Relaxed structures from a DFT study of these cases:
- (cyclopentadienyl)tris(dimethylamido)hafnium adsorbed on a full inhibitor layer of 3-hexyne (bound by hexyne → C6H9* + ½ H2; 3.2 per nm²) on bare Ru(0001)
- the reaction HfCp(NMe2)3 → C11H22HfN3* + H* (by C-H scission; HfCp(NMe2)3 = (cyclopentadienyl)tris(dimethylamido)hafnium) at a full inhibitor layer of 3-hexyne (bound by hexyne → C6H9* + ½ H2; 3.2 per nm²) on bare Ru(0001)
- the reaction HfCp(NMe2)3 → Hf(C5H5)(NMe2)2* + NMe2* (HfCp(NMe2)3 = (cyclopentadienyl)tris(dimethylamido)hafnium) at a full inhibitor layer of 3-hexyne (bound by hexyne → C6H9* + ½ H2; 3.2 per nm²) on bare Ru(0001)
- (cyclopentadienyl)tris(dimethylamido)hafnium adsorbed on a full inhibitor layer of 3-hexyne (bound by hexyne → C6H9* + ½ H2; 3.2 per nm²), less one molecule per cell, on bare Ru(0001)
- the reaction HfCp(NMe2)3 → C11H22HfN3* + H* (by C-H scission; HfCp(NMe2)3 = (cyclopentadienyl)tris(dimethylamido)hafnium) at a full inhibitor layer of 3-hexyne (bound by hexyne → C6H9* + ½ H2; 3.2 per nm²), less one molecule per cell, on bare Ru(0001)
- the reaction HfCp(NMe2)3 → Hf(C5H5)(NMe2)2* + NMe2* (HfCp(NMe2)3 = (cyclopentadienyl)tris(dimethylamido)hafnium) at a full inhibitor layer of 3-hexyne (bound by hexyne → C6H9* + ½ H2; 3.2 per nm²), less one molecule per cell, on bare Ru(0001)

They can include metastable forms and reference structures, such as a clean host or a free molecule. Learned potentials proposed many of the starting structures, and made any amorphous part.

A slab (C30H45Ru100), relaxed in r2SCAN+rVV10 with the first 50 atoms held:
175
Lattice="13.485 0 0 -6.7425 11.6784 0 0 0 25" pbc="T T F"
Ru 0 1.557 6
Ru 2.697 1.557 6
Ru 5.394 1.557 6
Ru 8.091 1.557 6
Ru 10.788 1.557 6
Ru -1.349 3.893 6
Ru 1.348 3.893 6
Ru 4.045 3.893 6
Ru 6.742 3.893 6
Ru 9.439 3.893 6
Ru -2.697 6.229 6
Ru 0 6.229 6
Ru 2.697 6.229 6
Ru 5.394 6.229 6
Ru 8.091 6.229 6
Ru -4.046 8.564 6
Ru -1.349 8.564 6
Ru 1.348 8.564 6
Ru 4.045 8.564 6
Ru 6.742 8.564 6
Ru -5.394 10.9 6
Ru -2.697 10.9 6
Ru 0 10.9 6
Ru 2.697 10.9 6
Ru 5.394 10.9 6
Ru 1.348 0.779 8.126
Ru 4.045 0.779 8.126
Ru 6.742 0.779 8.126
Ru 9.439 0.779 8.126
Ru 12.136 0.779 8.126
Ru 0 3.114 8.126
Ru 2.697 3.114 8.126
Ru 5.394 3.114 8.126
Ru 8.091 3.114 8.126
Ru 10.788 3.114 8.126
Ru -1.349 5.45 8.126
Ru 1.348 5.45 8.126
Ru 4.045 5.45 8.126
Ru 6.742 5.45 8.126
Ru 9.439 5.45 8.126
Ru -2.697 7.786 8.126
Ru 0 7.786 8.126
Ru 2.697 7.786 8.126
Ru 5.394 7.786 8.126
Ru 8.091 7.786 8.126
Ru -4.046 10.121 8.126
Ru -1.349 10.121 8.126
Ru 1.348 10.121 8.126
Ru 4.045 10.121 8.126
Ru 6.742 10.121 8.126
Ru -0.009 1.552 10.239
Ru 2.695 1.566 10.249
Ru 10.79 1.557 10.23
Ru -1.356 3.886 10.241
Ru 1.334 3.903 10.203
Ru 4.044 3.881 10.214
Ru 9.437 3.909 10.235
Ru 2.705 6.211 10.232
Ru -4.047 8.558 10.214
Ru -1.342 8.572 10.24
Ru 1.358 8.571 10.236
Ru 4.037 8.561 10.234
Ru 6.741 8.572 10.244
Ru -5.389 10.884 10.248
Ru 0.016 10.906 10.242
Ru 2.7 10.916 10.245
Ru 5.395 10.893 10.244
Ru 5.409 1.575 10.255
Ru 8.098 1.562 10.25
Ru 6.737 3.877 10.254
Ru -2.696 6.242 10.264
Ru 0 6.24 10.252
Ru 5.387 6.209 10.27
Ru 8.099 6.237 10.271
Ru -2.7 10.895 10.25
Ru 1.357 0.751 12.276
Ru 4.005 0.76 12.281
Ru 2.693 3.064 12.304
Ru 10.742 3.179 12.344
Ru 1.322 5.443 12.266
Ru -1.315 5.464 12.291
Ru 6.747 5.481 12.304
Ru 2.649 7.73 12.344
Ru -0.006 7.784 12.342
Ru 5.439 7.776 12.287
Ru -1.337 10.128 12.266
Ru 6.732 10.148 12.286
Ru 6.781 0.73 12.38
Ru 12.166 0.718 12.373
Ru 9.473 0.81 12.354
Ru 0.018 3.142 12.383
Ru 8.089 3.143 12.351
Ru 4.021 5.493 12.37
Ru 9.466 5.517 12.367
Ru -2.594 7.758 12.367
Ru 8.019 7.754 12.373
Ru 1.329 10.14 12.353
Ru 4.076 10.093 12.392
Ru -4.035 10.151 12.362
Ru 5.419 3.096 12.683
C -1.341 2.32 13.784
C -4.013 8.516 13.757
C 10.903 1.651 13.858
C -3.999 7.103 13.913
C 1.39 8.703 13.928
C 2.715 9.144 13.854
C 4.12 4.088 13.964
C 6.512 2.034 14.071
C 3.627 2.797 14.058
C 7.11 3.281 14.136
H 5.276 0.387 14.549
C -0.36 3.034 14.537
C 3.856 9.67 14.53
C -3.964 9.759 14.491
C 6.302 0.749 14.582
C 4.008 5.37 14.553
H 5.198 7.948 14.567
H -1.483 4.863 14.74
H 1.914 5.124 14.895
H 4.911 5.861 14.898
H -2.986 9.99 14.922
H 7.416 9.953 14.852
H 0.398 2.42 15.022
H 7.318 5.23 14.978
H 9.543 0.571 15.1
H 3.428 0.949 15.128
H 3.675 10.582 15.086
C 10.326 1.321 15.215
H 9.686 5.431 15.231
H 0.294 7.386 15.21
C 0.634 8.427 15.224
C 4.817 8.745 15.229
H -0.285 9.022 15.189
C 3.344 2.025 15.316
C -0.802 4.237 15.332
C 7.062 4.219 15.315
C 2.761 5.664 15.334
C 9.579 6.515 15.306
H 2.532 6.724 15.298
H 1.073 11.068 15.288
C -5.124 10.174 15.359
H 2.276 2.182 15.516
H 9.812 2.215 15.576
H 0.038 4.857 15.647
H -1.82 6.998 15.57
H 5.68 9.292 15.603
H -5.108 11.247 15.565
C 7.124 0.132 15.683
H 6.031 4.267 15.671
H 12.031 0.109 15.791
H 8.628 6.702 15.82
C -2.754 7.084 16.127
H 4.342 8.236 16.08
H 7.708 0.881 16.219
C 11.365 0.854 16.232
H 8.996 3.799 16.238
H -1.352 3.94 16.237
H -5.123 9.641 16.322
H 5.206 2.216 16.422
H 2.847 5.364 16.388
H -2.91 8.14 16.354
H -0.268 11.305 16.403
C 7.94 3.835 16.502
C 1.369 8.699 16.538
H 11.985 1.684 16.573
C 4.143 2.417 16.555
H 1.819 9.691 16.562
H 2.163 7.977 16.723
H 4.025 3.478 16.777
H 7.654 2.862 16.904
H 10.879 0.412 17.106
H -2.65 6.541 17.069
H 7.823 4.573 17.3
H 3.796 1.851 17.422
H 0.661 8.629 17.367

A slab (C41H68HfN3Ru100, net moment 0.8 μB), relaxed in r2SCAN+rVV10 with the first 50 atoms held:
213
Lattice="13.485 0 0 -6.7425 11.6784 0 0 0 30" pbc="T T F"
Ru 0 1.557 6
Ru 2.697 1.557 6
Ru 5.394 1.557 6
Ru 8.091 1.557 6
Ru 10.788 1.557 6
Ru -1.349 3.893 6
Ru 1.348 3.893 6
Ru 4.045 3.893 6
Ru 6.742 3.893 6
Ru 9.439 3.893 6
Ru -2.697 6.229 6
Ru 0 6.229 6
Ru 2.697 6.229 6
Ru 5.394 6.229 6
Ru 8.091 6.229 6
Ru -4.046 8.564 6
Ru -1.349 8.564 6
Ru 1.348 8.564 6
Ru 4.045 8.564 6
Ru 6.742 8.564 6
Ru -5.394 10.9 6
Ru -2.697 10.9 6
Ru 0 10.9 6
Ru 2.697 10.9 6
Ru 5.394 10.9 6
Ru 1.348 0.779 8.126
Ru 4.045 0.779 8.126
Ru 6.742 0.779 8.126
Ru 9.439 0.779 8.126
Ru 12.136 0.779 8.126
Ru 0 3.114 8.126
Ru 2.697 3.114 8.126
Ru 5.394 3.114 8.126
Ru 8.091 3.114 8.126
Ru 10.788 3.114 8.126
Ru -1.349 5.45 8.126
Ru 1.348 5.45 8.126
Ru 4.045 5.45 8.126
Ru 6.742 5.45 8.126
Ru 9.439 5.45 8.126
Ru -2.697 7.786 8.126
Ru 0 7.786 8.126
Ru 2.697 7.786 8.126
Ru 5.394 7.786 8.126
Ru 8.091 7.786 8.126
Ru -4.046 10.121 8.126
Ru -1.349 10.121 8.126
Ru 1.348 10.121 8.126
Ru 4.045 10.121 8.126
Ru 6.742 10.121 8.126
Ru -0.005 1.553 10.243
Ru 2.701 1.566 10.245
Ru 8.098 1.56 10.246
Ru 10.786 1.558 10.23
Ru -1.354 3.887 10.238
Ru 1.338 3.9 10.201
Ru 4.045 3.878 10.219
Ru 9.433 3.909 10.229
Ru 0 6.238 10.25
Ru 2.704 6.213 10.234
Ru -4.046 8.558 10.214
Ru -1.338 8.57 10.239
Ru 1.36 8.568 10.235
Ru 4.04 8.56 10.232
Ru 6.744 8.567 10.238
Ru -5.391 10.882 10.249
Ru -2.702 10.891 10.249
Ru 0.014 10.907 10.236
Ru 2.696 10.916 10.246
Ru 5.399 10.893 10.249
Ru 5.411 1.577 10.252
Ru 6.736 3.877 10.258
Ru -2.695 6.236 10.26
Ru 5.39 6.212 10.267
Ru 8.101 6.241 10.275
Ru 1.381 0.749 12.292
Ru 4.01 0.752 12.275
Ru 2.688 3.063 12.307
Ru 10.734 3.18 12.342
Ru 1.323 5.441 12.263
Ru -1.31 5.46 12.289
Ru 6.748 5.487 12.301
Ru 2.661 7.73 12.346
Ru 0.003 7.781 12.344
Ru 5.445 7.781 12.286
Ru -1.335 10.129 12.261
Ru 6.74 10.121 12.301
Ru 6.751 0.727 12.387
Ru 12.125 0.737 12.4
Ru 9.47 0.816 12.355
Ru 0.031 3.145 12.382
Ru 8.088 3.142 12.352
Ru 4.03 5.508 12.366
Ru 9.466 5.515 12.364
Ru -2.579 7.745 12.356
Ru 8.028 7.757 12.382
Ru -4.026 10.142 12.369
Ru 1.321 10.138 12.351
Ru 4.057 10.1 12.38
Ru 5.419 3.119 12.686
H -6.726 11.657 13.392
C 12.094 2.362 13.775
C -3.948 8.491 13.761
C 2.679 9.177 13.844
C 10.851 1.693 13.88
C -3.981 7.079 13.911
C 1.379 8.659 13.92
C 4.155 4.14 13.978
C 6.51 2.022 14.058
C 3.589 2.882 14.08
C 7.113 3.265 14.143
C 6.196 0.74 14.541
C -0.347 2.989 14.525
C -3.833 9.732 14.49
C 3.781 9.777 14.521
H 5.131 0.504 14.552
C 4.082 5.427 14.556
H 5.131 8.083 14.676
H -1.287 4.911 14.799
H -2.822 9.949 14.845
H 1.965 5.377 14.858
H 5.002 5.916 14.861
H 0.361 2.296 14.981
H 3.543 10.707 15.023
H 7.33 5.188 15.054
H 7.603 9.791 15.111
H 9.435 0.787 15.217
H 3.279 1.057 15.154
H 9.759 5.382 15.185
H 0.439 7.27 15.243
C 0.658 8.343 15.227
H -0.321 8.827 15.179
H 1.164 11.308 15.25
C 10.31 1.435 15.268
C 3.282 2.135 15.346
C 7.062 4.167 15.35
C 9.622 6.461 15.29
C 4.785 8.945 15.267
C -0.686 4.19 15.369
C 2.86 5.762 15.359
H 2.758 6.839 15.446
H 5.663 9.543 15.516
C -4.907 10.131 15.466
C 6.959 0.018 15.62
H 2.235 2.376 15.571
H 9.935 2.389 15.641
H -1.789 6.987 15.57
H -4.965 11.215 15.594
H 11.974 0.12 15.728
H 6.025 4.21 15.688
H 0.209 4.705 15.723
H 8.668 6.605 15.811
H -0.367 10.846 15.972
C -2.726 7.04 16.126
C 11.355 0.869 16.228
H 4.372 8.546 16.204
H -1.28 3.908 16.253
H 5.177 2.184 16.416
H 8.98 3.871 16.355
H 2.888 5.334 16.372
H -2.906 8.087 16.376
H 7.163 0.66 16.485
C 7.915 3.73 16.537
C 1.358 8.73 16.532
H -4.719 9.683 16.453
H 1.689 9.767 16.533
H 12.023 1.654 16.584
C 4.134 2.458 16.571
H 2.233 8.109 16.728
H 7.749 2.677 16.775
H 4.096 3.523 16.809
H 6.979 7.919 16.846
H 10.883 0.4 17.097
H -2.61 6.477 17.056
H 5.054 6.07 17.285
H 3.764 1.907 17.439
H 7.651 4.315 17.422
H 0.66 8.596 17.364
H -6.676 11.643 17.597
H 7.256 6.454 17.807
C 6.991 7.515 17.864
C 4.771 6.799 18.037
H 7.399 10.099 18.198
H 3.753 6.825 18.394
H 7.767 8.023 18.439
N 5.681 7.673 18.506
C -6.385 11.105 18.508
H -5.492 11.597 18.922
H 12.056 1.316 18.997
H 2.517 8.555 19.13
N 6.013 11.059 19.476
C 12.371 0.719 19.863
Hf 5.537 9.167 20.03
H 2.918 11.026 20.044
C 3.02 8.809 20.05
H -0.27 1.25 20.329
C 3.226 10.116 20.536
H 11.552 0.702 20.581
H 3.629 6.826 20.873
H 6.651 6.66 21.024
C 3.604 7.902 20.971
N 7.251 8.678 21.011
H 8.399 6.904 21.065
H -4.204 9.221 21.211
H -5.359 10.569 21.229
C 7.44 7.302 21.427
C -5.203 9.538 21.548
C 3.948 10.026 21.75
C 4.173 8.653 22.025
H 4.275 10.853 22.363
H 7.435 7.197 22.522
H -5.19 9.52 22.649
H 4.696 8.255 22.882

A slab (C35H59HfN3Ru100), relaxed in r2SCAN+rVV10 with the first 50 atoms held:
198
Lattice="13.485 0 0 -6.7425 11.6784 0 0 0 30" pbc="T T F"
Ru 0 1.557 6
Ru 2.697 1.557 6
Ru 5.394 1.557 6
Ru 8.091 1.557 6
Ru 10.788 1.557 6
Ru -1.349 3.893 6
Ru 1.348 3.893 6
Ru 4.045 3.893 6
Ru 6.742 3.893 6
Ru 9.439 3.893 6
Ru -2.697 6.229 6
Ru 0 6.229 6
Ru 2.697 6.229 6
Ru 5.394 6.229 6
Ru 8.091 6.229 6
Ru -4.046 8.564 6
Ru -1.349 8.564 6
Ru 1.348 8.564 6
Ru 4.045 8.564 6
Ru 6.742 8.564 6
Ru -5.394 10.9 6
Ru -2.697 10.9 6
Ru 0 10.9 6
Ru 2.697 10.9 6
Ru 5.394 10.9 6
Ru 1.348 0.779 8.126
Ru 4.045 0.779 8.126
Ru 6.742 0.779 8.126
Ru 9.439 0.779 8.126
Ru 12.136 0.779 8.126
Ru 0 3.114 8.126
Ru 2.697 3.114 8.126
Ru 5.394 3.114 8.126
Ru 8.091 3.114 8.126
Ru 10.788 3.114 8.126
Ru -1.349 5.45 8.126
Ru 1.348 5.45 8.126
Ru 4.045 5.45 8.126
Ru 6.742 5.45 8.126
Ru 9.439 5.45 8.126
Ru -2.697 7.786 8.126
Ru 0 7.786 8.126
Ru 2.697 7.786 8.126
Ru 5.394 7.786 8.126
Ru 8.091 7.786 8.126
Ru -4.046 10.121 8.126
Ru -1.349 10.121 8.126
Ru 1.348 10.121 8.126
Ru 4.045 10.121 8.126
Ru 6.742 10.121 8.126
Ru 10.789 1.558 10.229
Ru -1.355 3.89 10.243
Ru 1.341 3.897 10.24
Ru 4.044 3.88 10.223
Ru 6.75 3.901 10.239
Ru 9.44 3.902 10.233
Ru 2.708 6.209 10.242
Ru -4.046 8.56 10.215
Ru -1.333 8.577 10.249
Ru 1.354 8.565 10.234
Ru 4.033 8.558 10.238
Ru 6.736 8.568 10.245
Ru -2.704 10.893 10.235
Ru -0.001 10.915 10.246
Ru 5.392 10.89 10.23
Ru -0.016 1.551 10.258
Ru 2.688 1.56 10.256
Ru 5.391 1.559 10.261
Ru 8.095 1.564 10.253
Ru -2.692 6.236 10.257
Ru -0.001 6.243 10.256
Ru 5.382 6.22 10.254
Ru 8.1 6.24 10.262
Ru -5.384 10.891 10.254
Ru 2.697 10.916 10.25
Ru 1.354 0.746 12.295
Ru 6.799 0.773 12.3
Ru 8.06 3.146 12.288
Ru 10.738 3.219 12.348
Ru -1.314 5.459 12.295
Ru 1.315 5.451 12.279
Ru 6.756 5.454 12.291
Ru 2.67 7.722 12.349
Ru 5.423 7.765 12.291
Ru 6.722 10.143 12.284
Ru -1.338 10.181 12.283
Ru 12.136 0.73 12.383
Ru 4.052 0.832 12.364
Ru 9.419 0.814 12.359
Ru 0.006 3.131 12.397
Ru 2.617 3.069 12.36
Ru 5.495 3.068 12.363
Ru 4.051 5.454 12.379
Ru 9.45 5.509 12.375
Ru -2.602 7.753 12.36
Ru -0.014 7.797 12.365
Ru 8.006 7.767 12.36
Ru -4.025 10.144 12.366
Ru 4.081 10.086 12.391
Ru 1.309 10.178 12.365
C -4.043 8.472 13.747
C 4.075 3.768 13.753
C 2.667 9.268 13.81
C 10.795 1.76 13.856
C 12.153 2.153 13.859
C 4.052 2.346 13.89
C -4.033 7.05 13.901
C 1.393 8.659 13.871
C 4.078 4.989 14.512
C -3.964 9.702 14.492
C 3.819 9.704 14.535
C -0.317 2.851 14.569
H 4.742 7.746 14.656
H 1.956 5.167 14.817
H 7.415 9.979 14.79
H 9.229 0.701 14.904
H 0.523 2.242 14.902
H -2.989 9.896 14.944
H 8.636 3.127 15.012
H -1.441 4.631 15.019
H 5.039 5.248 14.959
C 10.008 1.449 15.12
H -0.117 7.699 15.084
H -0.542 10.183 15.141
H 3.738 10.65 15.065
H 3.834 0.669 15.217
H 7.5 5.509 15.168
C 0.706 8.413 15.205
C 4.669 8.677 15.241
H 6.238 1.362 15.293
C 4.107 1.727 15.274
H 9.977 5.535 15.328
C 9.427 6.478 15.306
C -5.127 10.198 15.307
C 2.89 5.353 15.36
H 5.682 9.039 15.416
H -5.076 11.283 15.445
C -0.675 3.997 15.479
H 2.915 6.41 15.63
C 9.332 2.672 15.728
H 0.191 4.622 15.696
H 10.691 0.998 15.848
C 8.004 6.245 15.805
H 7.419 7.168 15.77
C 0.179 9.709 15.816
C 5.487 1.869 15.909
H 3.349 2.217 15.9
H 1.429 7.946 15.884
H 5.779 2.919 15.985
H 10.067 3.428 16.007
H -3.537 7.178 15.973
H 0.99 10.424 15.976
H 4.238 8.405 16.215
H 2.861 4.766 16.289
H -5.163 9.742 16.306
H 6.118 10.984 16.337
H -1.067 3.624 16.435
H 8.771 2.385 16.62
H 8.01 5.87 16.832
H -0.311 9.514 16.774
H 5.5 1.427 16.909
H 0.753 1.453 17.145
C 5.899 11.579 17.21
H -3.318 11.402 17.349
C -0.121 1.044 17.632
H 6.419 8.604 17.73
H -3.568 8.998 17.724
H 4.095 10.587 18.06
C 4.824 11.383 18.109
C -3.665 11.54 18.386
H 2.639 0.86 18.463
H 4.988 7.929 18.531
C 6.057 8.161 18.665
C -3.971 9.214 18.728
C -0.744 1.549 18.793
H 6.585 7.204 18.79
N -4.608 10.514 18.779
H -4.674 8.423 18.991
H -2.77 11.526 19.028
C 11.633 0.718 19.092
H -0.419 2.406 19.364
H -3.12 9.157 19.426
Hf 6.961 10.923 19.401
N 6.288 9.046 19.785
H 10.958 0.83 19.927
H 4.747 8.25 20.996
C 5.825 8.469 21.027
H 6.34 7.521 21.242
N -6.284 11.656 21.29
H 12.508 1.493 21.543
H -4.746 10.219 21.479
H 6.007 9.154 21.856
C -5.211 11.027 22.048
C -0.16 1.015 22.082
H 2.318 0.072 22.311
H 0.565 1.795 22.363
H 12.916 0.609 23.019
H -5.59 10.6 22.989

A slab (C35H59HfN3Ru100), relaxed in r2SCAN+rVV10 with the first 50 atoms held:
198
Lattice="13.485 0 0 -6.7425 11.6784 0 0 0 30" pbc="T T F"
Ru 0 1.557 6
Ru 2.697 1.557 6
Ru 5.394 1.557 6
Ru 8.091 1.557 6
Ru 10.788 1.557 6
Ru -1.349 3.893 6
Ru 1.348 3.893 6
Ru 4.045 3.893 6
Ru 6.742 3.893 6
Ru 9.439 3.893 6
Ru -2.697 6.229 6
Ru 0 6.229 6
Ru 2.697 6.229 6
Ru 5.394 6.229 6
Ru 8.091 6.229 6
Ru -4.046 8.564 6
Ru -1.349 8.564 6
Ru 1.348 8.564 6
Ru 4.045 8.564 6
Ru 6.742 8.564 6
Ru -5.394 10.9 6
Ru -2.697 10.9 6
Ru 0 10.9 6
Ru 2.697 10.9 6
Ru 5.394 10.9 6
Ru 1.348 0.779 8.126
Ru 4.045 0.779 8.126
Ru 6.742 0.779 8.126
Ru 9.439 0.779 8.126
Ru 12.136 0.779 8.126
Ru 0 3.114 8.126
Ru 2.697 3.114 8.126
Ru 5.394 3.114 8.126
Ru 8.091 3.114 8.126
Ru 10.788 3.114 8.126
Ru -1.349 5.45 8.126
Ru 1.348 5.45 8.126
Ru 4.045 5.45 8.126
Ru 6.742 5.45 8.126
Ru 9.439 5.45 8.126
Ru -2.697 7.786 8.126
Ru 0 7.786 8.126
Ru 2.697 7.786 8.126
Ru 5.394 7.786 8.126
Ru 8.091 7.786 8.126
Ru -4.046 10.121 8.126
Ru -1.349 10.121 8.126
Ru 1.348 10.121 8.126
Ru 4.045 10.121 8.126
Ru 6.742 10.121 8.126
Ru 10.789 1.557 10.228
Ru -1.355 3.891 10.243
Ru 1.342 3.896 10.242
Ru 4.043 3.88 10.223
Ru 6.751 3.901 10.238
Ru 9.44 3.902 10.234
Ru 2.708 6.208 10.242
Ru -4.046 8.559 10.215
Ru -1.332 8.576 10.249
Ru 1.354 8.565 10.234
Ru 4.034 8.558 10.239
Ru 6.735 8.567 10.245
Ru -2.705 10.894 10.235
Ru -0.001 10.914 10.246
Ru 5.391 10.891 10.232
Ru -0.016 1.551 10.258
Ru 2.689 1.56 10.256
Ru 5.391 1.559 10.261
Ru 8.096 1.564 10.252
Ru -2.692 6.236 10.256
Ru -0.001 6.243 10.256
Ru 5.382 6.221 10.254
Ru 8.101 6.239 10.263
Ru -5.384 10.892 10.254
Ru 2.697 10.916 10.251
Ru 1.354 0.746 12.296
Ru 6.8 0.773 12.299
Ru 8.06 3.145 12.288
Ru 10.739 3.217 12.347
Ru 1.316 5.45 12.279
Ru -1.314 5.46 12.296
Ru 6.757 5.453 12.291
Ru 2.673 7.72 12.35
Ru 5.422 7.765 12.293
Ru 6.722 10.142 12.283
Ru -1.338 10.181 12.283
Ru 12.138 0.73 12.383
Ru 4.055 0.833 12.365
Ru 9.419 0.815 12.36
Ru 0.003 3.134 12.396
Ru 2.619 3.069 12.363
Ru 5.493 3.069 12.36
Ru 4.052 5.453 12.379
Ru 9.449 5.508 12.377
Ru -2.606 7.755 12.359
Ru -0.015 7.794 12.365
Ru 8.008 7.768 12.361
Ru -4.025 10.142 12.362
Ru 4.079 10.088 12.393
Ru 1.309 10.179 12.366
C 4.073 3.767 13.751
C -4.049 8.474 13.752
C 2.668 9.257 13.812
C 10.797 1.752 13.853
C 12.151 2.159 13.858
C 4.066 2.343 13.893
C -4.028 7.053 13.9
C 1.389 8.657 13.865
C 4.081 4.985 14.513
C -3.96 9.708 14.489
C 3.813 9.706 14.539
C -0.322 2.86 14.568
H 4.83 7.789 14.646
H 1.959 5.165 14.821
H 7.42 9.971 14.823
H 9.22 0.7 14.89
H 0.522 2.257 14.898
H -2.982 9.899 14.936
H 5.043 5.241 14.96
H -0.147 7.704 15.048
C 10.015 1.429 15.116
H 8.694 3.147 15.054
H -1.477 4.614 15.055
H -0.528 10.193 15.14
H 3.713 10.65 15.068
H 6.256 1.276 15.231
C 0.687 8.402 15.19
C 4.684 8.701 15.249
H 3.816 0.701 15.261
C 4.144 1.744 15.286
H 9.871 5.463 15.283
H 7.401 5.768 15.267
C 9.445 6.468 15.298
C -5.113 10.242 15.295
H -5.077 11.335 15.341
C 2.894 5.358 15.359
C -0.68 3.999 15.487
H 5.667 9.115 15.474
H 2.92 6.417 15.617
H 0.179 4.645 15.675
H 10.697 0.949 15.827
C 9.369 2.649 15.762
C 0.175 9.694 15.818
C 5.553 1.828 15.865
H 3.442 2.289 15.932
H 5.897 2.864 15.909
C 8.037 6.413 15.884
H -3.391 7.087 15.933
H 7.58 7.406 15.904
H 1.394 7.908 15.866
H 0.996 10.393 16.003
H 10.122 3.371 16.077
H 4.233 8.38 16.199
H 2.865 4.781 16.296
H -5.111 9.87 16.329
H -1.021 3.616 16.458
H 6.218 11.441 16.473
H 8.787 2.348 16.637
H -0.334 9.491 16.763
H 1.592 1.353 16.894
H 5.583 1.402 16.872
H 8.056 6.015 16.901
H -2.936 11.01 17.232
C 13.072 0.465 17.288
C 0.702 1.314 17.503
H -3.734 8.718 17.697
H 6.402 9.182 17.767
H 3.357 0.636 18.346
C 12.123 0.723 18.305
C -3.191 11.24 18.28
H 11.171 0.226 18.425
H 4.799 8.959 18.49
C 0.447 2.085 18.656
C 5.881 8.877 18.682
C -4.006 9.055 18.713
N -4.323 10.466 18.743
H 6.109 7.81 18.835
H -2.29 11.034 18.881
H 1.113 2.817 19.091
H -4.853 8.456 19.052
C -0.828 1.714 19.157
H -3.145 8.822 19.36
Hf -6.069 11.327 19.407
N 6.3 9.679 19.811
H 12.178 2.112 20.038
H 4.545 9.333 20.944
C 5.641 9.271 21.032
N 1.134 0.326 21.273
H 5.886 8.229 21.288
H 0.477 2.313 21.453
H -4.747 10.085 21.494
H 5.949 9.907 21.862
C 0.983 1.543 22.033
C -4.856 11.024 22.044
H 1.959 1.944 22.347
H -3.846 11.387 22.286
H 0.398 1.375 22.95
H -5.361 10.792 22.994
